Relaxed structures: Pm-3m TmIn3(100) on Fm-3m MgO(100)

2 cells of TmIn3(100) on 5 of MgO(100), with [01-1] along [01-3]; the film is strained by +2.7% and +2.7% in the plane and −2.3% along its normal. The learned potential PET-MAD placed the film on the substrate, for up to three pairs of terminations. DFT then relaxed up to 6 Å on each side of the interface, with the rest of the substrate held and the rest of the film rigid, and the same atoms of each slab alone.

The interface (18 In, 45 Mg, 45 O and 6 Tm atoms), relaxed in r2SCAN+rVV10:
114
Lattice="2.9591 5.9181 0 -5.9181 2.9591 0 0 0 44.8" pbc="T T F"
O -1.482 1.479 6.895
Mg -2.962 2.959 6.911
Mg -0.003 2.959 6.911
O -4.441 4.438 6.895
O -1.482 4.438 6.895
O 1.477 4.438 6.895
Mg -2.962 5.918 6.911
Mg -0.003 5.918 6.911
Mg 2.956 5.918 6.911
O -1.482 7.397 6.895
Mg -1.482 1.479 8.999
O -2.962 2.958 9.018
O -0.003 2.959 9.018
Mg -4.441 4.439 8.999
Mg -1.482 4.439 8.999
Mg 1.477 4.439 8.999
O -2.962 5.918 9.018
O -0.003 5.918 9.018
O 2.956 5.918 9.018
Mg -1.482 7.397 8.999
O -1.481 1.479 11.111
Mg -2.961 2.959 11.094
Mg -0.002 2.959 11.094
O -4.44 4.438 11.111
O -1.481 4.438 11.111
O 1.478 4.438 11.111
Mg -2.961 5.918 11.094
Mg -0.002 5.918 11.094
Mg 2.957 5.918 11.094
O -1.481 7.397 11.111
O 0 0 13.194
Mg -1.48 1.48 13.194
O -2.959 2.959 13.194
O 0 2.959 13.194
Mg -4.439 4.439 13.194
Mg -1.48 4.439 13.194
Mg 1.48 4.439 13.194
O -2.959 5.918 13.194
O 0 5.918 13.194
Mg -1.48 7.398 13.194
Mg 0 0 15.286
O -1.48 1.48 15.286
Mg -2.959 2.959 15.286
Mg 0 2.959 15.286
O -4.439 4.439 15.286
O -1.48 4.439 15.286
O 1.48 4.439 15.286
Mg -2.959 5.918 15.286
Mg 0 5.918 15.286
O -1.48 7.398 15.286
O 0 0 17.378
Mg -1.48 1.48 17.378
O -2.959 2.959 17.378
O 0 2.959 17.378
Mg -4.439 4.439 17.378
Mg -1.48 4.439 17.378
Mg 1.48 4.439 17.378
O -2.959 5.918 17.378
O 0 5.918 17.378
Mg -1.48 7.398 17.378
O -1.478 1.478 19.484
Mg -5.917 2.958 19.478
Mg -2.957 2.957 19.478
Mg -0.001 2.963 19.482
O -4.442 4.444 19.477
O -1.478 4.44 19.475
O 1.48 4.435 19.475
Mg -2.957 5.917 19.477
Mg 0.003 5.912 19.483
O -1.473 7.39 19.478
Mg -1.478 1.477 21.589
O -2.939 2.967 21.55
O 0.011 3.007 21.621
Mg -1.478 4.431 21.572
Mg 1.485 4.442 21.572
Mg -4.432 4.453 21.567
O -2.956 5.916 21.595
O -0.005 5.866 21.623
O 2.944 5.906 21.551
Mg -1.481 7.379 21.572
O -1.478 1.479 23.593
Mg -3.015 2.889 23.64
Mg -5.857 3.027 23.643
O -4.402 4.446 23.564
O -1.51 7.388 23.574
Mg 0.009 2.887 23.812
Mg -2.953 5.911 23.776
Mg 0.001 5.984 23.823
O -1.539 4.341 24.057
O 1.554 4.526 24.061
Tm -1.826 3.971 26.387
Tm 1.874 4.857 26.379
In 0.745 1.881 26.555
In -0.685 6.919 26.599
In -1.44 1.45 28.73
In -2.93 5.891 28.75
In -4.404 2.938 28.755
In 0.036 4.401 28.851
Tm -2.185 3.674 31.036
Tm 2.261 5.143 31.036
In -0.697 6.63 31.049
In 0.773 2.187 31.061
In -1.441 1.449 33.259
In -4.4 2.928 33.259
In 0.039 4.408 33.259
In -2.921 5.887 33.259
Tm -2.182 3.665 35.483
Tm 2.256 5.145 35.483
In 0.776 2.188 35.595
In -0.704 6.627 35.595
In -1.438 1.446 37.886
In -4.399 2.925 37.887
In 0.039 4.405 37.887
In -2.917 5.884 37.886

The strained slab of Pm-3m TmIn3(100) alone (18 In and 6 Tm atoms), relaxed in r2SCAN+rVV10:
24
Lattice="2.9591 5.9181 0 -5.9181 2.9591 0 0 0 25.6" pbc="T T F"
In 0.797 2.17 7.102
In -0.683 6.609 7.102
Tm -2.162 3.65 7.3
Tm 2.276 5.129 7.3
In -1.422 1.43 9.425
In -4.381 2.91 9.425
In 0.058 4.389 9.425
In -2.902 5.869 9.425
In 0.798 2.17 11.701
Tm -2.16 3.649 11.688
Tm 2.279 5.129 11.688
In -0.681 6.608 11.701
In -1.42 1.431 13.923
In -4.379 2.91 13.923
In 0.06 4.39 13.923
In -2.899 5.869 13.923
Tm -2.161 3.647 16.146
Tm 2.277 5.127 16.146
In 0.797 2.17 16.258
In -0.683 6.609 16.258
In -1.417 1.428 18.55
In -4.378 2.907 18.551
In 0.061 4.387 18.551
In -2.896 5.866 18.55

The interface (18 In, 45 Mg, 45 O and 6 Tm atoms), relaxed in r2SCAN+rVV10:
114
Lattice="2.9591 5.9181 0 -5.9181 2.9591 0 0 0 44.8" pbc="T T F"
O -1.482 1.479 6.678
Mg -2.962 2.959 6.694
Mg -0.003 2.959 6.694
O -4.441 4.438 6.678
O -1.482 4.438 6.678
O 1.477 4.438 6.678
Mg -2.962 5.918 6.694
Mg -0.003 5.918 6.694
Mg 2.956 5.918 6.694
O -1.482 7.397 6.678
Mg -1.482 1.479 8.782
O -2.962 2.958 8.801
O -0.003 2.959 8.801
Mg -4.441 4.439 8.782
Mg -1.482 4.439 8.782
Mg 1.477 4.439 8.782
O -2.962 5.918 8.801
O -0.003 5.918 8.801
O 2.956 5.918 8.801
Mg -1.482 7.397 8.782
O -1.481 1.479 10.894
Mg -2.961 2.959 10.877
Mg -0.002 2.959 10.877
O -4.44 4.438 10.894
O -1.481 4.438 10.894
O 1.478 4.438 10.894
Mg -2.961 5.918 10.877
Mg -0.002 5.918 10.877
Mg 2.957 5.918 10.877
O -1.481 7.397 10.894
O 0 0 12.977
Mg -1.48 1.48 12.977
O -2.959 2.959 12.977
O 0 2.959 12.977
Mg -4.439 4.439 12.977
Mg -1.48 4.439 12.977
Mg 1.48 4.439 12.977
O -2.959 5.918 12.977
O 0 5.918 12.977
Mg -1.48 7.398 12.977
Mg 0 0 15.069
O -1.48 1.48 15.069
Mg -2.959 2.959 15.069
Mg 0 2.959 15.069
O -4.439 4.439 15.069
O -1.48 4.439 15.069
O 1.48 4.439 15.069
Mg -2.959 5.918 15.069
Mg 0 5.918 15.069
O -1.48 7.398 15.069
O 0 0 17.162
Mg -1.48 1.48 17.162
O -2.959 2.959 17.162
O 0 2.959 17.162
Mg -4.439 4.439 17.162
Mg -1.48 4.439 17.162
Mg 1.48 4.439 17.162
O -2.959 5.918 17.162
O 0 5.918 17.162
Mg -1.48 7.398 17.162
O -1.479 1.479 19.262
Mg -2.958 2.959 19.263
Mg 0 2.959 19.262
O -4.439 4.438 19.264
O -1.48 4.44 19.263
O 1.478 4.439 19.262
Mg -2.96 5.918 19.263
Mg 0 5.918 19.262
Mg 2.959 5.917 19.262
O -1.479 7.397 19.263
Mg -1.478 1.478 21.366
O -2.955 2.956 21.362
O -0.001 2.96 21.364
Mg -4.439 4.437 21.368
Mg -1.48 4.441 21.367
Mg 1.477 4.438 21.365
O -2.962 5.923 21.363
O 0.004 5.918 21.367
O 2.954 5.914 21.366
Mg -1.479 7.398 21.367
O -1.475 1.474 23.503
Mg -5.904 2.954 23.468
Mg -2.957 2.969 23.463
Mg -0.003 2.952 23.461
O -4.439 4.439 23.461
O -1.479 4.441 23.474
O 1.472 4.438 23.519
Mg -2.964 5.913 23.464
Mg -0.009 5.923 23.469
O -1.478 7.398 23.475
In -0.722 1.301 26.577
In 0.935 4.187 26.554
In -3.71 2.673 26.672
In -2.099 5.573 26.672
In -1.421 3.422 28.875
Tm 0.103 6.352 28.946
In -2.866 7.866 28.874
Tm -4.39 4.933 28.961
In -0.659 1.187 31.167
In -3.606 2.688 31.156
In 0.799 4.159 31.171
In -2.147 5.659 31.16
In -1.403 3.423 33.393
Tm -4.362 4.903 33.393
Tm 0.077 6.382 33.393
In -2.882 7.862 33.393
In -0.665 1.203 35.669
In -3.627 2.684 35.669
In 0.812 4.164 35.669
In -2.144 5.642 35.669
Tm -4.365 4.903 37.825
Tm 0.073 6.383 37.825
In -1.407 3.423 38.009
In -2.887 7.862 38.009

The strained slab of Pm-3m TmIn3(100) alone (18 In and 6 Tm atoms), relaxed in r2SCAN+rVV10:
24
Lattice="2.9591 5.9181 0 -5.9181 2.9591 0 0 0 25.6" pbc="T T F"
In -0.661 1.193 7.13
In -3.625 2.677 7.13
In 0.823 4.16 7.13
In -2.144 5.642 7.129
In -1.404 3.419 9.383
In -2.883 7.857 9.396
Tm -4.363 4.898 9.501
Tm 0.076 6.377 9.5
In -0.664 1.2 11.698
In -3.62 2.679 11.698
In 0.815 4.158 11.698
In -2.142 5.637 11.698
In -1.401 3.42 13.933
Tm -4.36 4.899 13.933
Tm 0.078 6.379 13.933
In -2.881 7.858 13.933
In -0.663 1.2 16.21
In -3.625 2.68 16.209
In 0.814 4.16 16.209
In -2.143 5.638 16.21
Tm -4.364 4.899 18.365
Tm 0.075 6.379 18.365
In -1.405 3.42 18.55
In -2.885 7.858 18.55
